Relaxed point defects in Hf4InN (P2/m)

Each is one defect in a periodic cell, named by the atoms that it adds and removes. Nearby atoms may have rearranged, and its site needn't be the most stable one. Unless it was free, the lattice is the bulk crystal's, which may come from another functional.

Co in place of one Hf atom (CoHf47In12N12, net moment 1.7 μB), relaxed in r2SCAN:
72
Lattice="10.8362 0 -0.0323 -16.2543 -9.6822 0.0484 -19.7641 -19.3644 -12.8006" pbc="T T T"
Hf -30.599 -25.818 -12.75
Hf -25.183 -25.82 -12.777
Hf -27.886 -24.207 -12.771
Hf -22.468 -24.204 -12.787
Hf -25.181 -22.593 -12.766
Hf -19.765 -22.591 -12.793
Hf -19.767 -19.364 -12.785
Hf -14.348 -19.364 -12.793
N -26.948 -25.83 -11.469
N -21.536 -25.817 -11.493
N -21.53 -22.581 -11.485
N -16.118 -22.594 -11.509
N -16.13 -19.364 -11.504
N -10.712 -19.364 -11.508
Hf -20.52 -24.194 -10.264
Hf -20.51 -20.964 -10.272
Hf -15.117 -20.98 -10.277
Hf -9.674 -17.765 -10.304
Hf -15.117 -17.748 -10.277
Hf -25.938 -24.217 -10.248
Hf -23.186 -22.578 -10.064
Hf -17.769 -22.616 -10.088
Hf -17.806 -19.364 -10.088
Hf -12.403 -19.364 -10.138
Hf -12.35 -16.151 -10.096
Hf -6.933 -16.113 -10.121
Co -19.753 -19.364 -8.09
Hf -14.369 -19.364 -7.673
In -11.545 -17.792 -7.682
Hf -8.942 -16.199 -7.693
Hf -14.364 -16.109 -7.69
In -11.587 -14.53 -7.662
In -6.169 -14.516 -7.678
Hf -8.946 -12.938 -7.706
Hf -3.524 -12.847 -7.709
In -17.044 -20.965 -7.643
In -22.382 -20.937 -7.649
In -17.044 -17.764 -7.643
In -2.748 -8.116 -5.182
Hf -16.235 -16.16 -5.069
Hf -21.628 -16.133 -5.052
In -19.006 -14.524 -5.098
In -13.588 -14.522 -5.114
Hf -16.21 -12.913 -5.068
Hf -10.817 -12.886 -5.085
In -8.157 -11.31 -5.128
In -13.585 -11.248 -5.15
Hf -5.37 -9.682 -5.143
In -8.157 -8.055 -5.128
Hf -10.771 -9.682 -5.046
Hf -12.843 -12.901 -2.672
Hf -12.838 -9.682 -2.676
Hf -7.421 -9.682 -2.688
Hf -2.007 -6.463 -2.704
Hf -7.42 -6.445 -2.677
Hf -18.256 -12.919 -2.645
Hf -15.5 -11.292 -2.493
Hf -10.09 -11.298 -2.478
Hf -10.09 -8.066 -2.478
Hf -4.664 -8.073 -2.525
Hf -4.671 -4.843 -2.503
Hf 0.748 -4.84 -2.519
N -9.079 -9.682 -1.254
N -9.077 -6.453 -1.254
N -3.658 -6.46 -1.273
N -3.659 -3.23 -1.27
N 1.76 -3.222 -1.289
N -14.499 -9.682 -1.249
Hf -13.542 -8.069 0.041
Hf -8.117 -8.067 0.022
Hf -2.699 -1.615 0.006
Hf 2.712 -1.613 -0.007

Co in place of one In atom (CoHf48In11N12, net moment 1.8 μB), relaxed in r2SCAN:
72
Lattice="10.8362 0 -0.0323 -16.2543 -9.6822 0.0484 -19.7641 -19.3644 -12.8006" pbc="T T T"
Hf -25.181 -25.819 -12.768
Hf -19.763 -19.365 -12.784
N -26.95 -25.823 -11.478
N -21.533 -25.817 -11.513
N -21.53 -22.585 -11.504
N -16.112 -22.598 -11.52
N -16.115 -19.366 -11.529
N -10.696 -19.36 -11.527
Hf -25.933 -24.21 -10.254
Hf -20.516 -24.203 -10.285
Hf -20.515 -20.974 -10.27
Hf -15.098 -20.98 -10.301
Hf -15.104 -17.751 -10.3
Hf -9.682 -17.751 -10.292
Hf -23.181 -22.582 -10.077
Hf -17.763 -22.601 -10.094
Hf -17.761 -19.364 -10.092
Hf -12.356 -19.36 -10.109
Hf -12.356 -16.142 -10.109
Hf -6.925 -16.138 -10.125
In -16.997 -20.997 -7.662
Hf -14.371 -19.363 -7.708
In -11.583 -17.751 -7.664
Hf -14.371 -16.139 -7.708
In -11.571 -14.552 -7.663
In -6.161 -14.505 -7.695
Hf -8.936 -12.908 -7.708
Hf -3.518 -12.911 -7.724
In -22.408 -20.95 -7.631
Hf -19.738 -19.333 -7.61
In -17.042 -17.751 -7.616
Hf -8.902 -16.168 -7.642
Hf -16.282 -16.153 -5.092
In -18.985 -14.558 -5.105
In -13.588 -14.542 -5.125
Hf -16.213 -12.884 -5.069
Hf -10.795 -12.935 -5.085
In -13.567 -11.261 -5.121
In -8.17 -11.277 -5.141
Hf -10.864 -9.667 -5.108
Hf -5.286 -9.629 -5.068
In -8.177 -8.068 -5.142
Co -2.689 -8.068 -5.139
Hf -21.54 -16.19 -5.019
Hf -2.051 -6.496 -2.765
Hf -18.271 -12.903 -2.668
Hf -12.853 -12.917 -2.684
Hf -7.429 -9.682 -2.693
Hf -12.887 -9.641 -2.732
Hf -7.429 -6.455 -2.693
Hf -15.522 -11.297 -2.468
Hf -10.111 -11.293 -2.498
Hf -10.129 -8.068 -2.51
Hf -4.701 -8.068 -2.464
Hf -4.686 -4.84 -2.5
Hf 0.726 -4.844 -2.53
N -9.081 -9.677 -1.275
N -9.081 -6.46 -1.275
N -3.66 -6.448 -1.281
N -3.66 -3.221 -1.287
N 1.758 -3.234 -1.304
N -14.496 -9.689 -1.249
Hf -10.842 -9.683 0.022
Hf -8.131 -8.068 0.023
Hf -2.71 -8.068 -0.012
Hf -0.006 -6.454 -0.01
Hf -8.132 -4.844 0.024
Hf -2.707 -4.841 -0.006
Hf -5.421 -3.229 0.016
Hf -0.003 -3.226 0
Hf 2.711 -1.614 -0.022
Hf 8.123 -1.611 -0.024

Co in place of one N atom (CoHf48In12N11), relaxed in r2SCAN:
72
Lattice="10.8362 0 -0.0323 -16.2543 -9.6822 0.0484 -19.7641 -19.3644 -12.8006" pbc="T T T"
Hf -27.892 -27.424 -12.753
Hf -30.603 -25.825 -12.751
Hf -25.196 -25.804 -12.775
Hf -27.898 -24.204 -12.763
Hf -22.479 -24.207 -12.779
Hf -25.185 -22.586 -12.767
Hf -19.778 -22.607 -12.791
Hf -22.474 -20.987 -12.769
Hf -8.979 -19.364 -12.803
Hf -33.296 -27.391 -12.696
Hf -17.042 -21.02 -12.745
N -26.961 -25.81 -11.466
N -21.529 -25.805 -11.472
N -21.543 -22.601 -11.482
N -16.111 -22.606 -11.488
N -16.11 -19.364 -11.511
N -10.731 -19.364 -11.505
Hf -20.53 -24.207 -10.261
Hf -20.543 -20.983 -10.27
Hf -15.1 -20.973 -10.286
Hf -15.1 -17.756 -10.286
Hf -9.707 -17.746 -10.302
Hf -25.948 -24.204 -10.245
Hf -23.2 -22.604 -10.066
Hf -17.781 -22.582 -10.081
Hf -17.783 -19.364 -10.079
Hf -12.369 -19.364 -10.091
Hf -12.364 -16.125 -10.098
Hf -6.944 -16.146 -10.113
In -17.015 -20.978 -7.653
Hf -19.809 -19.364 -7.69
Hf -14.358 -19.364 -7.686
In -17.015 -17.751 -7.653
In -11.591 -17.737 -7.676
Hf -14.367 -16.141 -7.672
Hf -8.957 -16.125 -7.721
In -11.596 -14.504 -7.668
In -6.177 -14.543 -7.684
Hf -8.949 -12.906 -7.688
Hf -3.539 -12.921 -7.737
In -22.427 -20.991 -7.643
In -13.591 -11.307 -5.166
In -2.755 -8.058 -5.198
Hf -16.222 -16.174 -5.052
Hf -21.64 -16.098 -5.09
In -19.003 -14.535 -5.086
In -13.585 -14.512 -5.102
Hf -16.222 -12.949 -5.107
Hf -10.804 -12.873 -5.068
In -8.136 -11.303 -5.113
Hf -10.742 -9.682 -5.146
Hf -5.389 -9.682 -5.144
In -8.136 -8.062 -5.113
Hf -12.583 -9.682 -2.814
Hf -2 -6.501 -2.675
Hf -7.416 -6.424 -2.681
Hf -18.252 -12.94 -2.649
Hf -12.836 -12.863 -2.643
Hf -15.6 -11.506 -2.568
Hf -7.355 -9.682 -2.647
Hf -4.764 -7.859 -2.6
Hf -10.017 -11.28 -2.497
Hf -10.017 -8.084 -2.497
Hf 0.735 -4.883 -2.519
Hf -4.683 -4.799 -2.503
Co -14.525 -9.682 -1.507
N -9.034 -9.682 -1.251
N -9.069 -6.457 -1.251
N -3.673 -6.417 -1.274
N 1.745 -3.266 -1.29
N -3.65 -3.225 -1.268
Hf -10.853 -9.682 -0.001
